Relaxed structures from a DFT study of an O vacancy near the interface of amorphous SiO2 on amorphous InGaZnO4

They can include metastable forms and reference structures, such as a clean host or a free molecule. Learned potentials proposed many of the starting structures, and made any amorphous part.

A periodic cell (Ga20In20O149Si35Zn20, charge +1, net moment 1 μB), relaxed in HSE06:
244
Lattice="11 0 0 0 11 0 0 0 26.3236" pbc="T T T"
Si 9.279 10.029 0.053
O 7.616 10.056 0.124
O 4.678 10.242 0.072
O 9.866 0.509 0.414
O 6.596 1.837 0.36
Zn 0.456 5.711 0.545
O 1.612 7.409 0.52
O 4.584 3.734 0.569
Zn 8.687 2.065 0.69
O 2.033 2.308 0.675
O 1.967 10.253 0.679
Ga 6.176 0.109 0.752
In 5.461 5.785 0.967
O 9.546 5.939 0.99
O 6.719 7.441 1.087
O 9.958 9.018 1.113
In 0.756 0.755 1.423
Zn 3.094 3.654 1.867
In 8.683 7.537 1.855
Ga 1.096 8.644 1.902
O 1.316 4.824 2.082
O 6.099 10.676 2.503
O 10.814 1.961 2.817
O 4.531 5.454 2.765
Zn 4.602 9.42 2.829
O 2.779 8.518 2.872
O 0.012 7.499 3.038
O 0.681 10.264 3.007
Zn 7.737 2.683 3.094
O 5.718 2.675 3.166
Ga 0.637 3.518 3.197
O 7.442 4.723 3.444
O 3.604 0.025 3.46
O 2.392 2.994 3.641
O 8.184 8.593 3.562
Ga 5.643 4.383 3.828
Zn 3.73 6.989 3.762
Zn 7.591 10.383 3.788
Zn 0.892 6.008 3.867
O 8.425 1.109 4.133
Ga 2.195 10.098 4.099
In 5.212 1.021 4.194
O 5.175 8.202 4.377
O 10.69 4.449 4.518
In 10.511 0.766 4.58
In 9.941 8.175 4.712
O 2.458 6.195 4.967
Zn 6.888 7.599 4.978
In 8.606 4.768 5.221
O 1.566 0.644 5.34
Ga 2.563 2.198 5.276
O 8.517 6.787 5.445
O 6.383 10.78 5.372
O 4.875 4.659 5.485
O 2.442 9.137 5.648
O 10.14 9.986 5.558
O 7.254 3.241 5.744
O 4.23 1.804 5.885
O 0.159 7.12 6.092
Zn 5.097 9.328 6.065
O 10.077 1.964 6.267
Ga 3.233 5.036 6.31
In 7.913 1.316 6.357
O 1.963 3.59 6.434
Zn 10.971 3.704 6.524
Ga 1.9 7.586 6.489
Ga 5.736 3.663 6.859
O 6.334 8.032 7.015
O 9.487 4.87 7.234
In 2.022 10.521 7.254
O 3.003 6.453 7.439
Zn 10.023 9.909 7.495
O 6.114 1.885 7.632
Ga 10.111 6.637 7.56
O 4.231 10.177 7.566
Ga 4.516 0.996 7.724
O 8.17 10.694 7.672
O 6.624 5.034 7.812
O 4.072 3.953 7.916
Ga 7.555 8.99 7.975
O 9.234 8.167 8.072
O 2.741 1.307 8.156
O 1.591 8.653 8.185
O 0.306 0.011 8.372
Zn 10.337 1.668 8.354
Ga 2.418 3.082 8.424
O 8.509 2.318 8.46
Zn 5.808 6.721 8.506
O 0.548 3.284 8.734
Ga 7.992 4.101 8.65
O 0.421 6.163 8.809
Ga 6.864 1.512 9.39
In 2.344 7.021 9.406
O 4.391 7.687 9.517
O 5.048 0.727 9.686
Ga 10.813 4.691 9.713
O 6.888 9.11 9.688
In 4.782 9.648 9.825
Zn 4.863 4.128 9.855
O 8.989 4.982 9.934
O 6.651 3.33 9.955
Zn 0.926 9.661 9.978
O 3.124 3.059 10.225
O 6.327 6.186 10.511
O 3.526 5.597 10.584
O 7.676 0.755 10.849
O 2.852 10.17 10.75
O 10.33 10.413 10.822
In 3.143 1.169 11.009
In 8.378 9.747 10.979
O 1.41 8.023 11.1
Ga 7.969 5.875 11.273
O 9.78 2.555 11.445
O 0.563 4.992 11.359
Ga 4.799 6.755 11.378
Zn 2.402 4.313 11.534
O 9.018 7.311 11.705
In 7.749 2.671 11.838
Ga 10.601 0.944 11.856
O 1.292 1.647 11.994
O 4.759 8.538 12.066
O 5.73 2.53 12.368
In 0.163 6.931 12.375
O 7.633 4.647 12.603
Zn 10.581 3.863 12.653
In 2.699 8.951 12.75
O 7.594 9.51 12.874
O 3.618 1.162 13.066
O 4.585 5.739 13.102
O 9.935 0.063 13.397
O 2.213 6.885 13.398
O 2.479 4.194 13.464
Si 5.126 1.563 13.551
Zn 8.538 7.92 13.578
Ga 5.762 9.219 13.56
O 5.929 0.153 13.676
O 10.259 5.524 13.674
O 10.436 8.414 13.71
Zn 7.91 0.219 13.826
O 1.381 10.184 13.756
In 5.983 4.238 13.913
Si 3.132 5.644 13.916
In 1.923 2.085 14.008
O 8.237 2.111 14.025
Si 10.85 9.912 14.147
O 10.868 2.695 14.171
O 6.66 7.775 14.414
O 4.084 9.221 14.527
O 5.13 2.56 14.791
Si 9.474 2.562 14.997
Si 9.763 5.467 15.21
O 8.662 6.664 15.422
O 9.09 4.042 15.544
O 6.37 5.32 15.54
O 3.419 5.65 15.503
Si 7.012 6.748 15.634
O 10.362 10.056 15.7
O 2.125 2.009 15.971
Si 4.054 9.683 16.096
O 9.711 1.56 16.237
O 0.032 5.684 16.163
O 5.384 10.578 16.295
O 2.743 10.508 16.515
O 7.893 10.776 16.483
Si 9.501 0.018 16.665
Si 3.588 5.112 17.025
Si 2.47 0.994 17.139
O 4.386 3.733 17.073
O 6.654 7.414 17.055
O 4.215 8.447 17.107
Si 6.504 0.177 17.265
O 6.305 1.774 17.414
O 2.091 4.948 17.641
Si 0.573 5.493 17.656
Si 4.951 2.516 17.939
Si 5.259 7.489 17.878
O 3.783 1.404 18.011
O 4.459 6.101 17.972
O 1.26 0.935 18.204
O 9.929 10.745 18.186
O 0.542 6.971 18.317
O 10.595 4.518 18.51
O 6.447 10.521 18.745
Si 10.927 0.694 19.044
O 10.068 2.04 19.295
O 5.727 8.057 19.329
O 5.329 3.075 19.419
O 2.582 8.05 19.642
Si 10.323 3.546 19.769
Si 1.125 7.353 19.754
Si 5.841 9.58 19.901
O 4.316 9.92 20.342
O 3.082 4.02 20.413
O 0.312 0.022 20.451
O 0.145 8.391 20.506
O 1.281 6.01 20.628
O 0.615 3.489 20.726
Si 4.656 3.823 20.656
O 9.08 4.063 20.698
O 5.25 5.315 20.888
Si 3.318 8.779 20.889
Si 1.739 4.55 21.104
Si 0.611 9.714 21.324
O 6.69 9.741 21.258
O 2.17 9.541 21.735
O 4.04 7.617 21.777
O 4.866 2.949 22.003
Si 4.996 6.355 22.092
Si 8.759 3.914 22.269
O 7.436 3.041 22.521
O 6.456 6.906 22.467
O 1.906 4.643 22.702
O 10.803 9.823 22.697
O 8.877 8.016 22.819
Si 6.72 10.341 22.772
O 6.03 0.8 22.873
Si 6.023 2.397 22.97
O 8.542 5.369 23.012
O 10.025 3.291 23.052
O 8.303 10.592 23.062
Si 7.859 6.84 23.211
O 4.353 5.494 23.34
Si 9.405 9.463 23.355
Si 2.916 4.959 23.896
O 6.083 9.35 23.856
O 5.679 2.861 24.492
Si 10.502 3.341 24.596
O 0.676 2.244 24.79
O 2.937 3.574 24.771
O 2.367 6.209 24.777
O 7.618 6.883 24.826
O 9.67 9.432 24.942
O 2.879 8.956 25.02
O 2.915 0.796 25.07
O 10.847 4.842 25.138
Si 2.197 2.253 25.37
O 9.132 3.078 25.468
In 8.681 5.212 25.631
In 6.199 8.4 25.612
Si 2.797 7.468 25.699
Si 3.113 10.357 25.841
Si 5.863 3.176 26.055
O 4.355 7.196 26.167
O 6.825 4.489 26.283

A periodic cell (Ga20In20O149Si35Zn20), relaxed in HSE06:
244
Lattice="11 0 0 0 11 0 0 0 26.3236" pbc="T T T"
Si 9.325 10.108 0.124
O 7.641 9.969 0.182
O 9.738 0.571 0.521
O 6.794 1.923 0.458
O 1.546 7.498 0.52
O 4.702 3.756 0.575
Zn 0.419 5.8 0.609
Ga 6.319 0.183 0.716
O 2.225 2.522 0.724
Zn 8.996 2.259 0.79
O 2.225 10.504 0.812
In 5.395 5.796 0.918
O 9.494 5.988 1.024
O 6.638 7.46 1.113
O 9.998 9.023 1.155
In 8.606 7.591 1.858
Ga 0.92 8.682 1.946
Zn 2.95 3.895 2.008
In 1.928 1.019 2.197
O 0.951 4.665 2.174
O 6.041 10.783 2.466
O 4.298 5.389 2.672
Zn 4.611 9.391 2.748
Ga 10.501 3.522 2.763
O 2.718 8.463 2.842
O 10.961 7.445 3.085
O 0.754 10.243 3.093
Zn 7.995 2.496 3.167
O 6.1 2.834 3.196
O 0.413 1.998 3.264
O 3.143 2.531 3.438
O 3.525 10.941 3.385
O 8.156 8.56 3.627
Ga 5.547 4.485 3.792
Zn 3.637 6.982 3.763
Zn 7.436 10.323 3.821
O 6.999 5.602 3.877
Zn 0.749 5.813 3.873
In 5.072 1.217 4.011
O 8.546 0.905 4.15
Ga 2.231 9.857 4.159
O 5.122 8.209 4.28
O 10.258 4.457 4.425
In 10.619 0.617 4.622
Zn 6.828 7.395 4.819
In 9.929 8.134 4.763
O 2.368 6.107 4.911
Ga 2.551 2.184 5.165
O 6.205 10.9 5.259
O 1.705 0.551 5.379
O 4.733 4.565 5.445
In 8.362 4.922 5.367
O 7.232 3.197 5.677
O 2.578 9 5.707
O 10.493 9.836 5.672
O 8.547 6.937 5.789
O 4.24 1.853 5.888
Zn 5.081 9.325 5.981
O 0.151 6.99 6.099
O 1.827 3.546 6.219
In 7.885 1.271 6.316
O 10.064 1.845 6.281
Zn 10.831 3.635 6.293
Ga 3.111 4.962 6.268
Ga 1.851 7.512 6.511
Ga 5.623 3.542 6.763
O 6.223 7.967 6.973
In 1.981 10.473 7.246
O 9.428 4.784 7.267
O 2.953 6.363 7.432
O 8.16 10.538 7.436
Ga 9.995 6.611 7.516
Ga 4.474 0.972 7.642
O 6.091 1.835 7.621
Zn 10.019 9.834 7.557
O 4.231 10.15 7.55
O 6.542 4.931 7.725
O 3.95 3.88 7.885
Ga 7.517 8.875 7.887
O 2.714 1.255 8.155
O 9.203 8.13 8.227
O 1.562 8.611 8.179
Zn 10.323 1.647 8.319
O 8.458 2.236 8.443
Zn 5.703 6.649 8.41
O 0.289 10.975 8.425
Ga 2.362 3.007 8.464
Ga 7.94 4.032 8.598
O 0.532 3.244 8.733
O 0.343 6.154 8.79
Ga 6.779 1.491 9.395
In 2.279 6.962 9.394
O 4.335 7.64 9.499
O 6.837 9.139 9.594
O 4.996 0.708 9.688
Ga 10.767 4.666 9.662
In 4.732 9.619 9.711
Zn 4.803 4.086 9.81
O 6.596 3.308 9.934
O 8.933 4.887 9.92
Zn 0.9 9.635 9.979
O 3.096 3.009 10.248
O 6.301 6.164 10.449
O 3.493 5.553 10.565
O 2.835 10.119 10.744
O 7.643 0.733 10.826
In 8.33 9.716 10.895
O 10.294 10.354 10.851
In 3.152 1.114 11.015
O 1.38 7.984 11.092
Ga 7.934 5.835 11.222
O 0.524 4.959 11.325
Ga 4.775 6.73 11.324
O 9.767 2.499 11.45
Zn 2.362 4.28 11.523
O 8.995 7.253 11.683
In 7.738 2.654 11.806
Ga 10.589 0.891 11.862
O 1.286 1.579 12.003
O 4.739 8.485 12.065
O 5.728 2.499 12.366
In 0.128 6.897 12.352
Zn 10.563 3.832 12.629
O 7.61 4.625 12.576
In 2.69 8.906 12.726
O 7.568 9.484 12.804
O 3.619 1.134 13.079
O 4.573 5.705 13.075
O 9.934 0.031 13.425
O 2.198 6.852 13.389
O 2.465 4.166 13.455
Zn 8.512 7.903 13.525
Ga 5.753 9.195 13.527
Si 5.128 1.539 13.554
O 5.936 0.13 13.675
O 10.263 5.488 13.672
O 10.404 8.375 13.709
Zn 7.915 0.195 13.762
O 1.373 10.116 13.764
In 5.973 4.223 13.893
Si 3.126 5.616 13.898
In 1.919 2.064 14.004
O 8.239 2.09 14.013
O 10.87 2.679 14.157
Si 10.842 9.864 14.158
O 6.675 7.776 14.409
O 4.091 9.22 14.521
O 5.132 2.544 14.789
Si 9.476 2.54 14.981
Si 9.767 5.444 15.207
O 8.666 6.636 15.421
O 9.097 4.016 15.542
O 6.36 5.317 15.516
O 3.425 5.626 15.486
Si 7.021 6.736 15.621
O 10.372 10.019 15.719
O 2.132 2.011 15.973
Si 4.07 9.696 16.084
O 9.734 1.543 16.221
O 0.032 5.675 16.167
O 5.39 10.603 16.289
O 2.759 10.517 16.517
O 7.906 10.776 16.477
Si 9.513 0.007 16.661
Si 3.602 5.117 17.018
O 6.668 7.401 17.046
Si 2.484 1.002 17.143
O 4.407 3.743 17.092
O 4.24 8.463 17.097
Si 6.521 0.192 17.252
O 6.32 1.787 17.417
O 2.106 4.957 17.638
Si 0.589 5.51 17.657
Si 5.277 7.502 17.869
O 3.794 1.418 18.02
Si 4.969 2.525 17.958
O 4.464 6.12 17.959
O 1.276 0.936 18.214
O 9.933 10.77 18.192
O 0.572 6.998 18.302
O 10.618 4.546 18.53
O 6.482 10.534 18.728
Si 10.938 0.711 19.053
O 10.104 2.071 19.317
O 5.751 8.078 19.316
O 5.357 3.074 19.44
O 2.612 8.111 19.61
Si 1.171 7.382 19.735
Si 10.362 3.578 19.796
Si 5.883 9.601 19.891
O 4.36 9.964 20.324
O 0.305 0.024 20.457
O 3.129 3.984 20.464
O 0.188 8.392 20.522
O 1.374 6.027 20.576
O 0.66 3.526 20.742
Si 4.711 3.834 20.689
O 9.131 4.112 20.73
O 5.264 5.349 20.874
Si 3.352 8.83 20.863
Si 1.795 4.579 21.117
O 6.745 9.768 21.236
Si 0.636 9.726 21.336
O 4.082 7.668 21.739
O 2.207 9.585 21.714
O 4.978 3.008 22.052
Si 5.041 6.412 22.067
Si 8.831 3.969 22.309
O 6.518 6.951 22.396
O 7.546 3.043 22.559
O 1.952 4.744 22.707
O 10.859 9.828 22.726
Si 6.782 10.359 22.758
O 6.095 0.82 22.859
O 8.935 8.052 22.875
Si 6.124 2.414 23.013
O 10.135 3.408 23.072
O 8.558 5.418 23.051
O 8.361 10.616 23.059
Si 7.873 6.902 23.225
O 4.404 5.597 23.343
Si 9.462 9.503 23.414
O 6.146 9.345 23.817
Si 2.953 5.098 23.905
O 5.818 2.84 24.548
Si 10.596 3.462 24.625
O 2.382 6.383 24.723
O 0.786 2.402 24.846
O 3.012 3.742 24.802
O 7.584 6.944 24.827
O 9.724 9.51 24.997
O 3.03 0.962 25.085
O 2.851 9.114 25.086
O 10.897 4.981 25.16
Si 2.303 2.403 25.432
O 9.212 3.179 25.458
In 8.714 5.297 25.601
In 6.177 8.476 25.634
Si 2.756 7.607 25.719
Si 3.212 10.521 25.866
Si 6.005 3.213 26.109
O 4.302 7.3 26.208
O 6.914 4.566 26.309
O 4.826 10.344 26.281

A periodic cell (Ga20In20O149Si35Zn20), relaxed in HSE06:
244
Lattice="11 0 0 0 11 0 0 0 26.3236" pbc="T T T"
O 6.754 4.508 0.012
O 7.557 10.098 0.043
Si 9.224 10.04 0.053
O 4.651 10.213 0.074
O 9.89 0.498 0.346
O 6.377 1.841 0.284
O 4.477 3.801 0.52
O 1.597 7.395 0.526
Zn 0.373 5.732 0.607
Ga 6.151 0.132 0.736
O 1.965 2.304 0.684
O 1.962 10.223 0.708
Zn 8.752 2.161 0.751
In 5.372 5.814 0.961
O 9.461 5.941 1.042
O 6.613 7.494 1.104
O 9.786 9.045 1.18
In 0.713 0.71 1.434
Zn 3.04 3.727 1.869
In 8.563 7.539 1.88
Ga 1.219 8.613 1.961
O 1.258 4.811 2.099
O 6.174 10.718 2.504
O 4.463 5.402 2.753
O 10.908 1.878 2.932
Zn 7.921 2.291 2.929
O 2.886 8.522 2.874
Zn 4.703 9.43 2.867
O 0.102 7.481 3.043
O 0.745 10.212 3.039
Ga 0.62 3.497 3.227
O 5.984 2.791 3.256
O 3.676 0.065 3.426
O 2.408 3.049 3.666
O 8.215 8.489 3.682
Zn 3.8 6.993 3.784
Ga 5.69 4.489 3.864
O 7.172 5.574 3.908
Zn 0.926 5.992 3.942
Zn 7.552 10.262 3.893
Ga 2.289 10.124 4.105
In 5.268 1.106 4.156
O 8.509 0.915 4.277
O 5.25 8.188 4.363
O 10.668 4.447 4.542
In 10.59 0.697 4.665
In 10.051 8.182 4.713
Zn 6.955 7.336 4.94
O 2.53 6.189 4.976
Ga 2.609 2.233 5.28
In 8.616 4.833 5.279
O 1.666 0.646 5.352
O 6.323 10.798 5.374
O 4.852 4.598 5.508
O 2.577 9.144 5.644
O 7.33 3.259 5.737
O 10.43 9.906 5.666
O 8.758 6.858 5.771
O 4.28 1.831 5.875
Zn 5.14 9.286 6.039
O 0.288 7.084 6.069
O 10.152 1.927 6.325
Ga 3.253 5.033 6.336
In 7.964 1.317 6.375
O 1.982 3.594 6.457
Zn 10.991 3.683 6.538
Ga 1.989 7.604 6.489
Ga 5.768 3.646 6.847
O 6.357 7.963 6.996
In 2.047 10.524 7.24
O 9.516 4.803 7.299
Ga 10.057 6.661 7.431
O 3.088 6.466 7.453
O 6.155 1.881 7.623
Zn 10.077 9.878 7.574
O 4.289 10.165 7.574
O 8.216 10.632 7.599
Ga 4.556 0.99 7.683
O 6.651 5.012 7.809
O 4.098 3.938 7.949
Ga 7.593 8.932 7.933
O 2.785 1.302 8.141
O 9.28 8.167 8.199
O 1.651 8.665 8.172
O 0.364 0.013 8.428
Zn 10.38 1.666 8.39
Ga 2.447 3.071 8.443
O 8.53 2.276 8.48
Zn 5.79 6.703 8.482
Ga 8.033 4.079 8.634
O 0.416 6.192 8.739
O 0.586 3.281 8.768
Ga 6.869 1.503 9.403
In 2.33 7.008 9.393
O 4.392 7.678 9.538
O 6.884 9.109 9.636
O 5.066 0.734 9.681
Ga 10.821 4.741 9.654
In 4.785 9.651 9.751
Zn 4.885 4.128 9.856
O 6.671 3.317 9.959
O 8.994 4.943 9.961
Zn 0.952 9.671 9.975
O 3.147 3.046 10.249
O 6.312 6.153 10.502
O 3.51 5.594 10.582
O 2.878 10.161 10.754
O 10.33 10.379 10.831
O 7.684 0.731 10.862
In 8.379 9.703 10.93
In 3.175 1.157 11.014
O 1.408 8.025 11.091
O 0.559 5.004 11.328
Ga 7.961 5.859 11.256
O 9.784 2.524 11.448
Ga 4.788 6.759 11.356
Zn 2.391 4.308 11.523
O 9.003 7.302 11.692
Ga 10.604 0.916 11.847
In 7.755 2.676 11.823
O 1.3 1.611 11.992
O 4.755 8.514 12.088
O 5.736 2.518 12.37
In 0.154 6.927 12.352
Zn 10.588 3.855 12.616
O 7.627 4.646 12.605
In 2.703 8.941 12.736
O 7.58 9.491 12.831
O 3.624 1.156 13.081
O 4.577 5.727 13.097
O 9.943 0.05 13.4
O 2.202 6.879 13.387
O 2.466 4.188 13.46
Si 5.135 1.557 13.557
Zn 8.526 7.915 13.558
Ga 5.759 9.213 13.555
O 5.936 0.144 13.678
Zn 7.918 0.215 13.724
O 10.253 5.51 13.652
O 10.423 8.395 13.702
O 1.379 10.151 13.77
In 5.977 4.24 13.903
Si 3.122 5.64 13.905
In 1.919 2.078 13.998
O 8.238 2.098 14.006
Si 10.844 9.889 14.148
O 10.869 2.695 14.155
O 6.672 7.794 14.437
O 4.082 9.225 14.534
O 5.142 2.558 14.795
Si 9.475 2.546 14.976
Si 9.761 5.45 15.187
O 8.664 6.645 15.42
O 9.088 4.024 15.529
O 6.356 5.329 15.533
O 3.402 5.666 15.496
Si 7.017 6.747 15.64
O 10.336 10.027 15.697
O 2.104 1.994 15.966
O 0.035 5.668 16.137
Si 4.054 9.692 16.098
O 9.71 1.54 16.215
O 5.369 10.607 16.295
O 2.736 10.501 16.535
O 7.881 10.769 16.525
Si 9.489 0.003 16.659
O 4.366 3.745 17.049
Si 3.58 5.132 17.016
Si 2.461 0.994 17.142
O 6.668 7.4 17.072
O 4.235 8.458 17.11
Si 6.488 0.194 17.273
O 6.299 1.794 17.41
O 2.085 4.972 17.642
Si 0.558 5.491 17.637
Si 4.94 2.536 17.921
Si 5.269 7.495 17.885
O 3.776 1.421 18.003
O 4.458 6.11 17.968
O 1.262 0.942 18.223
O 9.942 10.732 18.175
O 0.496 6.968 18.302
O 10.583 4.502 18.478
O 6.397 10.549 18.755
Si 10.917 0.691 19.042
O 10.043 2.032 19.276
O 5.725 8.074 19.337
O 5.311 3.114 19.391
O 2.533 8.045 19.63
Si 10.308 3.54 19.745
Si 1.074 7.351 19.742
Si 5.804 9.601 19.911
O 4.267 9.91 20.335
O 3.068 4.059 20.408
O 0.28 0.021 20.456
O 0.095 8.391 20.493
Si 4.642 3.841 20.643
O 1.224 6.005 20.613
O 0.611 3.47 20.685
O 9.075 4.075 20.67
O 5.248 5.325 20.892
Si 3.27 8.77 20.881
Si 1.707 4.552 21.09
Si 0.561 9.705 21.326
O 6.643 9.8 21.267
O 2.121 9.524 21.731
O 3.991 7.605 21.761
O 4.851 2.935 21.962
Si 4.952 6.354 22.099
Si 8.738 3.931 22.242
O 7.426 3.033 22.464
O 6.394 6.921 22.506
O 1.845 4.637 22.688
O 10.752 9.808 22.697
O 8.821 8.014 22.825
Si 6.681 10.368 22.797
O 6.01 0.833 22.942
Si 6.007 2.436 22.964
O 10.016 3.336 23.026
O 8.487 5.378 22.97
O 8.266 10.585 23.097
Si 7.809 6.835 23.231
O 4.285 5.479 23.319
Si 9.362 9.447 23.381
O 6.016 9.352 23.836
Si 2.852 4.949 23.888
O 5.655 3.014 24.436
Si 10.446 3.351 24.588
O 2.3 6.214 24.747
O 0.621 2.253 24.779
O 2.87 3.561 24.755
O 7.58 6.867 24.846
O 2.822 8.96 25.007
O 9.641 9.382 24.963
O 2.862 0.789 25.091
O 10.777 4.841 25.182
Si 2.132 2.248 25.384
O 9.053 3.061 25.407
In 6.145 8.433 25.608
In 8.615 5.183 25.682
Si 2.748 7.465 25.672
Si 3.085 10.346 25.853
Si 5.768 3.215 26.034
O 4.309 7.192 26.108

A periodic cell (Ga20In20O149Si35Zn20, charge -1, net moment 1 μB), relaxed in HSE06:
244
Lattice="11 0 0 0 11 0 0 0 26.3236" pbc="T T T"
Si 9.322 10.108 0.12
O 7.639 9.987 0.166
O 6.797 1.933 0.446
O 9.749 0.576 0.483
O 1.538 7.511 0.507
O 4.695 3.757 0.565
Zn 0.428 5.805 0.608
Ga 6.318 0.196 0.714
O 2.213 2.531 0.717
Zn 9.02 2.265 0.805
O 2.237 10.525 0.803
In 5.389 5.806 0.93
O 9.509 5.987 1.03
O 6.654 7.459 1.104
O 9.986 9.028 1.159
In 8.614 7.578 1.894
Zn 2.941 3.907 2.013
Ga 0.902 8.679 1.956
In 1.932 1.025 2.2
O 0.96 4.674 2.169
O 6.04 10.79 2.461
Ga 10.507 3.523 2.747
O 4.284 5.389 2.673
Zn 4.611 9.388 2.745
O 2.69 8.461 2.84
O 10.935 7.446 3.088
O 0.745 10.252 3.089
Zn 7.984 2.482 3.155
O 6.097 2.847 3.19
O 0.421 2.007 3.271
O 3.144 2.532 3.433
O 3.523 10.937 3.381
O 8.147 8.557 3.656
Ga 5.546 4.498 3.793
Zn 3.627 6.985 3.757
Zn 7.425 10.322 3.825
O 6.998 5.619 3.88
Zn 0.74 5.817 3.876
In 5.067 1.225 4.006
O 8.548 0.901 4.143
Ga 2.225 9.858 4.156
O 5.109 8.211 4.275
O 10.255 4.455 4.414
In 10.616 0.616 4.621
Zn 6.818 7.398 4.845
In 9.923 8.141 4.785
O 2.36 6.114 4.914
Ga 2.544 2.193 5.16
O 6.197 10.91 5.261
O 1.705 0.558 5.375
O 4.73 4.572 5.447
In 8.362 4.92 5.361
O 7.224 3.197 5.682
O 2.579 9.005 5.709
O 10.524 9.837 5.69
O 8.554 6.931 5.827
O 4.233 1.863 5.888
Zn 5.063 9.33 5.97
O 0.15 6.986 6.107
O 1.821 3.55 6.222
In 7.875 1.266 6.309
O 10.059 1.844 6.282
Zn 10.825 3.634 6.28
Ga 3.106 4.966 6.267
Ga 1.85 7.515 6.509
Ga 5.617 3.542 6.761
O 6.21 7.962 6.957
In 1.964 10.479 7.239
O 9.423 4.771 7.277
O 2.955 6.367 7.434
O 8.155 10.534 7.434
Ga 9.975 6.612 7.513
Ga 4.465 0.976 7.631
O 6.083 1.833 7.626
Zn 10.012 9.835 7.567
O 4.225 10.153 7.55
O 6.532 4.927 7.737
O 3.944 3.881 7.89
Ga 7.509 8.867 7.873
O 2.709 1.253 8.165
O 9.195 8.132 8.249
O 1.566 8.615 8.188
Zn 10.319 1.651 8.315
Zn 5.686 6.644 8.394
O 0.283 10.978 8.437
O 8.451 2.228 8.451
Ga 2.357 3.008 8.467
Ga 7.943 4.028 8.589
O 0.53 3.238 8.747
O 0.33 6.16 8.797
Ga 6.775 1.486 9.394
In 2.273 6.955 9.393
O 4.333 7.634 9.505
O 6.822 9.134 9.58
O 4.992 0.709 9.7
Ga 10.763 4.666 9.661
In 4.722 9.62 9.687
Zn 4.802 4.089 9.8
O 6.594 3.303 9.942
O 8.929 4.866 9.934
Zn 0.903 9.63 9.971
O 3.097 3.007 10.255
O 6.303 6.161 10.458
O 3.49 5.552 10.575
O 7.643 0.73 10.833
O 2.835 10.112 10.754
In 8.33 9.709 10.857
O 10.299 10.336 10.863
In 3.162 1.11 11.011
O 1.379 7.979 11.1
Ga 7.934 5.829 11.222
O 0.521 4.952 11.33
Ga 4.775 6.732 11.318
O 9.771 2.486 11.463
Zn 2.36 4.277 11.524
O 9.003 7.24 11.684
In 7.739 2.666 11.786
Ga 10.596 0.878 11.858
O 1.292 1.567 12.011
O 4.737 8.473 12.079
O 5.738 2.498 12.382
In 0.125 6.888 12.35
Zn 10.565 3.822 12.631
O 7.616 4.624 12.586
In 2.687 8.9 12.713
O 7.562 9.481 12.774
O 3.626 1.132 13.086
O 4.574 5.7 13.087
O 9.946 0.027 13.434
O 2.195 6.846 13.399
O 2.465 4.161 13.462
Zn 8.512 7.911 13.505
Ga 5.758 9.193 13.521
Si 5.135 1.536 13.564
O 5.944 0.127 13.685
Zn 7.924 0.201 13.694
O 10.262 5.479 13.678
O 10.401 8.366 13.718
O 1.38 10.099 13.782
In 5.974 4.219 13.89
Si 3.126 5.612 13.9
In 1.924 2.061 14.001
O 8.244 2.084 14.016
O 10.876 2.677 14.169
Si 10.845 9.854 14.164
O 6.7 7.787 14.419
O 4.102 9.216 14.53
O 5.136 2.54 14.801
Si 9.479 2.53 14.983
Si 9.771 5.433 15.211
O 8.676 6.623 15.445
O 6.359 5.323 15.513
O 3.422 5.626 15.494
O 9.101 4.005 15.554
Si 7.034 6.735 15.624
O 10.375 10.008 15.727
O 2.139 2.006 15.974
Si 4.079 9.695 16.085
O 9.737 1.533 16.227
O 0.044 5.66 16.165
O 5.393 10.61 16.3
O 2.767 10.513 16.525
O 7.912 10.763 16.507
Si 9.518 10.997 16.666
Si 3.608 5.12 17.02
Si 2.494 1 17.143
O 4.414 3.746 17.097
O 6.677 7.397 17.052
O 4.25 8.466 17.105
Si 6.526 0.193 17.26
O 6.33 1.791 17.423
O 2.114 4.96 17.651
Si 0.595 5.505 17.655
Si 5.287 7.501 17.871
O 3.803 1.419 18.02
Si 4.977 2.526 17.958
O 4.471 6.121 17.964
O 1.291 0.935 18.22
O 9.95 10.761 18.196
O 0.569 6.997 18.296
O 10.626 4.541 18.53
O 6.475 10.543 18.74
Si 10.951 0.705 19.053
O 10.116 2.065 19.314
O 5.758 8.078 19.32
O 5.361 3.074 19.441
O 2.608 8.111 19.606
Si 1.167 7.382 19.729
Si 10.369 3.572 19.793
Si 5.883 9.601 19.897
O 4.358 9.957 20.329
O 0.317 0.023 20.46
O 3.133 3.993 20.459
O 0.185 8.393 20.517
O 1.368 6.026 20.568
O 0.666 3.524 20.742
Si 4.713 3.833 20.691
O 9.131 4.098 20.717
O 5.275 5.343 20.878
Si 3.351 8.821 20.862
Si 1.797 4.582 21.115
O 6.748 9.771 21.238
Si 0.637 9.722 21.339
O 4.078 7.655 21.73
O 2.206 9.573 21.717
O 4.97 2.998 22.048
Si 5.046 6.408 22.069
Si 8.827 3.968 22.299
O 6.517 6.958 22.393
O 7.538 3.046 22.544
O 1.956 4.756 22.702
O 10.86 9.826 22.726
Si 6.787 10.359 22.762
O 6.098 0.82 22.858
O 8.935 8.056 22.857
Si 6.121 2.415 23.013
O 8.561 5.425 23.01
O 10.127 3.406 23.065
O 8.367 10.62 23.056
Si 7.879 6.902 23.216
O 4.407 5.593 23.34
Si 9.461 9.499 23.416
O 6.155 9.34 23.812
Si 2.95 5.111 23.907
O 5.814 2.847 24.54
Si 10.59 3.47 24.621
O 2.384 6.407 24.705
O 0.784 2.412 24.831
O 3.004 3.756 24.799
O 7.598 6.94 24.815
O 9.721 9.493 24.995
O 3.027 0.978 25.068
O 10.895 4.989 25.146
O 2.85 9.131 25.077
Si 2.297 2.414 25.43
O 9.21 3.184 25.456
In 8.714 5.303 25.623
In 6.184 8.483 25.642
Si 2.754 7.625 25.715
Si 3.217 10.539 25.857
Si 6.002 3.221 26.106
O 4.298 7.313 26.203
O 6.905 4.576 26.296
O 4.833 10.366 26.254
